Relaxed structures: Pbcn V2C(110) on Fd-3m LuRh2(110)

1 cell of V2C(110) on 1 of LuRh2(110), with [001] along [1-10]; the film is strained by +4.6% and +1.3% in the plane and −1.6% along its normal. The learned potential PET-MAD placed the film on the substrate, for up to three pairs of terminations. DFT then relaxed up to 6 Å on each side of the interface, with the rest of the substrate held and the rest of the film rigid, and the same atoms of each slab alone.

The interface (16 C, 10 Lu, 20 Rh and 32 V atoms), relaxed in r2SCAN+rVV10:
78
Lattice="5.2251 0 0 0 7.3894 0 0 0 38.4" pbc="T T F"
Lu 0.002 1.974 6.585
Rh 1.31 4.62 6.618
Rh 3.925 4.613 6.616
Lu 2.611 7.254 6.583
Rh 2.614 2.686 7.616
Rh 5.223 6.549 7.615
Rh 1.312 0.918 9.047
Rh 3.925 0.927 9.05
Lu 0 3.728 9.094
Lu 2.614 5.504 9.095
Rh 2.612 2.798 10.265
Rh 0.001 6.437 10.266
Lu 2.613 0 11.627
Lu 0 1.847 11.627
Rh 1.306 4.618 11.627
Rh 3.919 4.618 11.627
Rh 2.621 2.734 12.866
Rh 5.209 6.501 12.882
Lu 5.214 3.763 14.138
Rh 1.27 0.945 14.222
Lu 2.605 5.535 14.239
Rh 3.875 0.891 14.256
Rh 2.565 2.863 15.462
Rh 0.043 6.385 15.518
Lu 5.11 1.929 16.583
Lu 2.537 7.35 16.814
Rh 3.907 4.656 16.902
Rh 1.249 4.542 17.044
Rh 2.799 2.549 18.169
Rh 5.188 6.667 18.266
V 2.671 5.152 18.954
V 0.852 1.492 19.112
V 0.029 3.979 19.622
V 3.47 0.324 19.789
C 1.675 4.739 20.611
V 0.812 6.612 20.636
C 1.755 1.037 20.722
V 2.635 2.914 20.667
C 4.356 3.621 21.444
V 3.405 5.438 21.517
C 4.325 7.291 21.517
V 0.003 1.757 21.574
V 0.773 4.38 22.337
V 2.675 0.686 22.401
V 3.404 3.181 23.232
V 0.041 6.855 23.246
C 1.721 0.239 24.12
V 0.811 2.103 24.073
C 1.709 3.939 24.097
V 2.622 5.79 24.071
V 3.426 0.936 25.019
C 4.33 2.796 24.966
V 0.007 4.632 25.017
C 4.331 6.491 24.967
V 2.627 3.547 25.831
V 0.807 7.243 25.832
V 0.017 2.346 26.718
V 3.416 6.037 26.719
V 2.627 1.268 27.537
V 0.808 4.962 27.538
C 1.714 3.098 27.567
C 1.72 6.793 27.566
V 0.031 0.087 28.495
C 4.304 1.928 28.453
V 3.401 3.781 28.496
C 4.356 5.623 28.454
V 0.768 2.688 29.284
V 2.667 6.381 29.283
V 3.403 1.555 30.27
V 0.034 5.248 30.271
V 0.897 0.413 30.946
V 2.538 4.109 30.945
C 1.687 2.27 31.108
C 1.751 5.964 31.107
V 5.101 2.869 31.7
V 3.563 6.564 31.699
C 4.476 0.963 31.836
C 4.186 4.659 31.835

The slab of Fd-3m LuRh2(110) alone (10 Lu and 20 Rh atoms), relaxed in r2SCAN+rVV10:
30
Lattice="5.2251 0 0 0 7.3894 0 0 0 25.6" pbc="T T F"
Lu 0.002 1.974 7.102
Rh 1.31 4.62 7.136
Rh 3.925 4.613 7.134
Lu 2.611 7.254 7.1
Rh 2.614 2.686 8.134
Rh 5.223 6.549 8.133
Rh 1.312 0.918 9.565
Rh 3.925 0.927 9.567
Lu 0 3.728 9.612
Lu 2.614 5.504 9.613
Rh 2.612 2.798 10.783
Rh 0.001 6.437 10.784
Lu 2.613 0 12.145
Lu 0 1.847 12.145
Rh 1.306 4.618 12.145
Rh 3.919 4.618 12.145
Rh 2.612 2.763 13.385
Rh 5.224 6.473 13.385
Rh 1.306 0.923 14.716
Rh 3.919 0.924 14.717
Lu 0 3.701 14.81
Lu 2.612 5.535 14.81
Rh 2.612 2.773 15.969
Rh 0.001 6.464 15.97
Rh 1.306 4.618 17.301
Rh 3.918 4.618 17.301
Lu 0 1.921 17.484
Lu 2.613 7.313 17.485
Rh 2.611 2.519 18.492
Rh 0 6.717 18.493

The strained slab of Pbcn V2C(110) alone (16 C and 32 V atoms), relaxed in r2SCAN+rVV10:
48
Lattice="5.2251 0 0 0 7.3894 0 0 0 25.92" pbc="T T F"
V 0.407 1.566 6.64
V 2.986 5.251 6.639
V 3.441 0.182 7.317
V 5.184 3.879 7.317
C 1.738 0.969 7.979
V 2.618 2.839 7.991
C 1.661 4.664 7.985
V 0.784 6.534 7.992
V 0.009 1.655 8.93
V 3.389 5.349 8.931
C 4.342 3.515 9.009
C 4.283 7.21 9.008
V 2.563 0.645 9.815
V 0.835 4.34 9.817
V 3.37 3.095 10.685
V 0.029 6.791 10.685
C 1.709 0.174 11.565
V 0.791 2.026 11.551
C 1.69 3.868 11.565
V 2.608 5.721 11.551
C 4.312 2.727 12.418
C 4.313 6.422 12.418
V 3.409 0.866 12.471
V 5.215 4.562 12.469
V 2.609 3.477 13.283
V 0.79 7.174 13.284
V 5.224 2.277 14.17
V 3.398 5.968 14.171
V 2.609 1.198 14.988
C 1.697 3.028 15.018
V 0.79 4.893 14.99
C 1.703 6.724 15.018
V 0.014 0.017 15.947
C 4.286 1.859 15.905
V 3.384 3.711 15.948
C 4.338 5.554 15.905
V 0.75 2.619 16.736
V 2.649 6.312 16.735
V 3.385 1.485 17.722
V 0.016 5.179 17.723
V 0.88 0.344 18.398
V 2.52 4.04 18.397
C 1.669 2.201 18.559
C 1.734 5.895 18.559
V 5.083 2.799 19.151
V 3.545 6.495 19.151
C 4.458 0.894 19.288
C 4.168 4.59 19.287

The interface (16 C, 10 Lu, 20 Rh and 32 V atoms), relaxed in r2SCAN+rVV10:
78
Lattice="5.2251 0 0 0 7.3894 0 0 0 38.4" pbc="T T F"
Lu 0.002 1.974 6.589
Rh 1.31 4.62 6.622
Rh 3.925 4.613 6.621
Lu 2.611 7.254 6.587
Rh 2.614 2.686 7.62
Rh 5.223 6.549 7.619
Rh 1.312 0.918 9.052
Rh 3.925 0.927 9.054
Lu 0 3.728 9.098
Lu 2.614 5.504 9.1
Rh 2.612 2.798 10.27
Rh 0.001 6.437 10.27
Lu 2.613 0 11.631
Lu 0 1.847 11.631
Rh 1.306 4.618 11.631
Rh 3.919 4.618 11.631
Rh 2.589 2.749 12.881
Rh 0.01 6.494 12.886
Rh 3.932 0.945 14.211
Lu 5.22 3.757 14.168
Lu 2.596 5.546 14.247
Rh 1.32 0.907 14.264
Rh 2.667 2.828 15.48
Rh 5.131 6.432 15.518
Lu 0.09 1.966 16.684
Rh 1.331 4.661 16.794
Lu 2.626 7.356 16.836
Rh 3.954 4.54 17.009
Rh 2.45 2.59 18.204
Rh 5.191 6.626 18.178
V 2.566 5.152 19.015
V 4.299 1.295 19.159
C 0.844 2.238 19.622
V 5.137 4.08 19.589
C 0.861 5.862 19.873
V 1.674 0.379 19.962
C 3.502 4.699 20.695
C 3.471 1.021 20.834
V 2.559 2.863 20.777
V 4.389 6.524 20.819
V 0.024 1.835 21.557
V 1.824 5.463 21.596
V 4.421 4.268 22.443
V 2.537 0.577 22.493
C 0.853 1.359 23.33
V 1.784 3.206 23.29
C 0.879 5.039 23.329
V 5.195 6.896 23.275
C 3.489 0.2 24.188
V 4.392 2.036 24.239
C 3.49 3.895 24.189
V 2.586 5.73 24.241
V 1.787 0.951 25.053
V 5.192 4.648 25.054
V 2.576 3.442 25.941
V 4.402 7.14 25.94
C 0.879 0.499 26.806
V 5.197 2.361 26.753
C 0.876 4.194 26.805
V 1.783 6.054 26.753
V 2.575 1.174 27.718
C 3.493 3.033 27.657
V 4.403 4.869 27.717
C 3.487 6.728 27.658
V 5.188 0.077 28.531
V 1.792 3.771 28.53
V 4.37 2.647 29.41
V 2.611 6.341 29.411
V 1.741 1.532 30.346
C 0.89 3.377 30.268
V 0.018 5.224 30.349
C 0.868 7.073 30.267
V 4.28 0.359 30.972
V 2.704 4.054 30.973
C 3.415 2.164 31.285
C 3.567 5.861 31.286
V 5.107 2.861 31.819
V 1.872 6.556 31.82

The strained slab of Pbcn V2C(110) alone (16 C and 32 V atoms), relaxed in r2SCAN+rVV10:
48
Lattice="5.2251 0 0 0 7.3894 0 0 0 25.92" pbc="T T F"
V 4.476 1.352 6.643
V 2.452 5.049 6.643
C 0.943 2.071 7.138
C 0.759 5.765 7.138
V 1.65 0.195 7.529
V 0.052 3.89 7.528
V 2.568 2.757 8.131
V 4.36 6.452 8.132
C 3.449 0.913 8.207
C 3.479 4.607 8.207
V 5.173 1.672 9.042
V 1.755 5.366 9.042
V 2.533 0.578 9.928
V 4.396 4.273 9.927
V 1.755 3.182 10.716
V 5.174 6.878 10.715
C 0.843 1.332 10.803
C 0.86 5.027 10.803
C 3.464 0.173 11.653
V 4.367 2.009 11.704
C 3.465 3.868 11.653
V 2.561 5.702 11.706
V 1.761 0.924 12.517
V 5.167 4.621 12.518
V 2.55 3.415 13.406
V 4.376 7.113 13.404
V 5.172 2.333 14.217
V 1.757 6.027 14.217
C 0.853 0.472 14.27
C 0.851 4.167 14.269
C 3.467 3.005 15.122
C 3.461 6.7 15.122
V 2.55 1.147 15.183
V 4.378 4.842 15.181
V 5.162 0.05 15.995
V 1.766 3.743 15.994
V 4.345 2.62 16.875
V 2.586 6.314 16.875
C 0.864 3.35 17.733
C 0.843 7.046 17.731
V 1.716 1.505 17.81
V 5.217 5.197 17.814
V 4.254 0.332 18.436
V 2.679 4.026 18.437
C 3.389 2.136 18.749
C 3.542 5.833 18.75
V 5.082 2.834 19.284
V 1.846 6.528 19.284

The interface (16 C, 10 Lu, 20 Rh and 32 V atoms), relaxed in r2SCAN+rVV10:
78
Lattice="5.2251 0 0 0 7.3894 0 0 0 40.32" pbc="T T F"
Rh 2.615 3.035 7.274
Rh 0.002 6.205 7.273
Lu 0.002 3.604 8.283
Lu 2.615 5.625 8.286
Rh 1.307 0.923 8.477
Rh 3.917 0.921 8.478
Rh 2.615 2.77 9.776
Rh 0.004 6.462 9.774
Lu 0.001 1.848 11
Lu 2.613 7.383 10.999
Rh 1.307 4.618 11.058
Rh 3.92 4.619 11.055
Rh 2.613 2.771 12.363
Rh 0 6.466 12.363
Rh 1.306 0.924 13.669
Rh 3.919 0.924 13.669
Lu 0 3.695 13.669
Lu 2.613 5.542 13.669
Rh 2.624 2.758 14.985
Rh 5.215 6.504 15.016
Lu 2.611 0.057 16.206
Rh 1.312 4.625 16.239
Lu 5.222 1.835 16.264
Rh 3.924 4.61 16.262
Rh 2.583 2.841 17.661
Rh 0.004 6.381 17.693
Lu 2.597 5.633 18.682
Lu 0.014 3.661 18.793
Rh 3.888 0.91 18.869
Rh 1.286 0.911 19.039
V 2.618 2.687 20.155
V 5.056 6.441 20.252
V 5.138 1.503 21.042
V 1.673 4.939 21.144
V 2.461 0.302 21.648
C 3.43 5.901 21.634
V 4.277 4.052 21.832
C 3.426 2.147 21.897
C 0.82 1.013 22.73
V 5.123 6.552 22.708
V 1.742 2.834 22.814
C 0.806 4.699 22.822
V 2.577 5.542 23.549
V 4.365 1.781 23.597
V 1.759 0.562 24.444
V 5.098 4.271 24.478
C 3.436 1.338 25.333
V 2.52 3.2 25.288
C 3.406 5.043 25.319
V 4.339 6.89 25.299
C 0.819 0.2 26.186
V 5.14 2.034 26.238
C 0.818 3.894 26.186
V 1.721 5.73 26.237
V 2.521 0.953 27.051
V 4.341 4.645 27.05
V 1.73 3.445 27.937
V 5.13 7.136 27.939
C 3.434 0.502 28.785
V 4.34 2.366 28.756
C 3.428 4.196 28.786
V 2.522 6.061 28.757
V 1.745 1.185 29.714
C 0.792 3.027 29.672
V 5.115 4.879 29.715
C 0.845 6.722 29.673
V 4.381 0.09 30.502
V 2.481 3.787 30.503
V 5.117 2.653 31.489
V 1.747 6.346 31.49
V 2.611 1.512 32.165
V 4.252 5.208 32.164
C 3.4 3.369 32.327
C 3.465 7.063 32.326
V 0.051 0.273 32.918
V 1.589 3.967 32.919
C 0.964 2.062 33.056
C 0.674 5.758 33.054

The slab of Fd-3m LuRh2(110) alone (10 Lu and 20 Rh atoms), relaxed in r2SCAN+rVV10:
30
Lattice="5.2251 0 0 0 7.3894 0 0 0 25.6" pbc="T T F"
Rh 2.615 3.035 7.077
Rh 0.002 6.205 7.076
Lu 0.002 3.604 8.085
Lu 2.615 5.625 8.089
Rh 1.307 0.923 8.28
Rh 3.917 0.921 8.281
Rh 2.615 2.77 9.578
Rh 0.004 6.462 9.576
Lu 0.001 1.848 10.803
Lu 2.613 7.383 10.802
Rh 1.307 4.618 10.861
Rh 3.92 4.619 10.858
Rh 2.613 2.771 12.166
Rh 0 6.466 12.166
Rh 1.306 0.924 13.472
Rh 3.919 0.924 13.472
Lu 0 3.695 13.472
Lu 2.613 5.542 13.472
Rh 2.612 2.729 14.823
Rh 0 6.507 14.823
Lu 2.612 0.048 16.018
Lu 0 1.799 16.018
Rh 1.307 4.618 16.048
Rh 3.92 4.617 16.048
Rh 2.612 2.872 17.468
Rh -0.001 6.364 17.467
Rh 1.308 0.922 18.456
Rh 3.92 0.924 18.456
Lu 0 3.569 18.504
Lu 2.612 5.664 18.502
